Relaxed point defects in VW3Ni4O16 (C2)

Each is one defect in a periodic cell, named by the atoms that it adds and removes. Nearby atoms may have rearranged, and its site needn't be the most stable one. Unless it was free, the lattice is the bulk crystal's, which may come from another functional.

One O vacancy (Ni16O63V4W12, net moment 1.8 μB), relaxed in r2SCAN:
95
Lattice="9.0367 0.1479 -0.018 9.0306 0.1435 -9.753 9.2198 11.3605 -0.0132" pbc="T T T"
W 13.631 1.242 -9.75
Ni 20.376 3.987 -9.771
W 18.24 6.919 -9.763
Ni 25.011 9.699 -9.768
O 10.179 2.231 -9.029
O 14.777 2.369 -8.966
O 14.847 7.956 -9.017
O 19.416 8.043 -9.001
O 19.411 10.833 -9.022
O 14.655 5.199 -8.906
O 19.157 5.295 -8.888
O 23.768 10.982 -8.887
O 17.119 0.905 -8.26
O 12.555 0.824 -8.184
O 12.712 6.437 -8.197
O 17.175 6.536 -8.207
O 12.443 3.672 -8.074
O 16.93 3.783 -8.124
O 21.592 9.402 -8.1
O 17.056 9.452 -8.025
W 18.379 10.617 -7.609
Ni 11.309 2.147 -7.372
Ni 15.903 2.204 -7.296
W 13.567 4.892 -7.33
W 18.089 4.905 -7.333
Ni 15.905 7.805 -7.319
Ni 20.514 7.85 -7.311
W 22.713 10.567 -7.34
O 10.243 3.627 -6.567
O 19.371 9.482 -6.566
O 14.825 3.764 -6.505
O 19.186 6.533 -6.457
O 14.875 9.333 -6.516
O 14.642 0.814 -6.404
O 14.661 6.471 -6.423
O 9.678 0.648 -6.324
O 12.594 5.196 -5.783
O 17.131 5.311 -5.777
O 21.72 10.986 -5.804
O 12.389 2.305 -5.688
O 7.876 2.315 -5.563
O 12.539 7.906 -5.623
O 17.016 8.065 -5.635
W 13.6 1.232 -4.894
Ni 11.37 3.871 -4.898
Ni 15.843 3.915 -4.883
V 13.715 6.836 -4.944
W 18.225 6.939 -4.897
Ni 20.461 9.624 -4.917
Ni 15.798 9.383 -4.782
V 9.089 1.292 -4.731
O 5.702 2.222 -4.086
O 10.234 2.338 -4.116
O 14.664 5.14 -4.072
O 10.359 7.905 -4.113
O 14.798 7.871 -4.098
O 19.17 10.951 -4.056
O 10.124 5.166 -4.008
O 14.722 10.818 -4.015
O 7.998 0.798 -3.369
O 12.549 0.819 -3.336
O 7.871 3.654 -3.268
O 12.715 6.396 -3.344
O 17.169 6.533 -3.339
O 12.439 3.65 -3.209
O 12.525 9.282 -3.228
O 17.015 9.386 -3.214
W 9.06 4.77 -2.458
Ni 11.498 7.676 -2.457
W 18.198 10.525 -2.458
Ni 6.809 2.077 -2.445
Ni 11.305 2.115 -2.437
W 13.548 4.869 -2.449
Ni 15.876 7.75 -2.425
W 13.666 10.413 -2.448
O 5.782 3.584 -1.654
O 10.242 3.65 -1.697
O 10.382 9.246 -1.726
O 14.877 9.327 -1.683
O 5.548 0.701 -1.557
O 9.997 0.824 -1.601
O 10.165 6.363 -1.579
O 14.677 6.427 -1.539
O 12.592 5.137 -0.913
O 8.103 5.167 -0.899
O 12.715 10.819 -0.895
O 17.237 10.924 -0.907
O 3.366 2.169 -0.752
O 7.898 2.332 -0.791
O 8.008 7.887 -0.763
O 12.586 7.852 -0.799
V 9.056 1.261 -0.127
Ni 11.567 9.356 -0.093
Ni 6.821 3.806 -0.012
V 13.795 6.86 -0.028
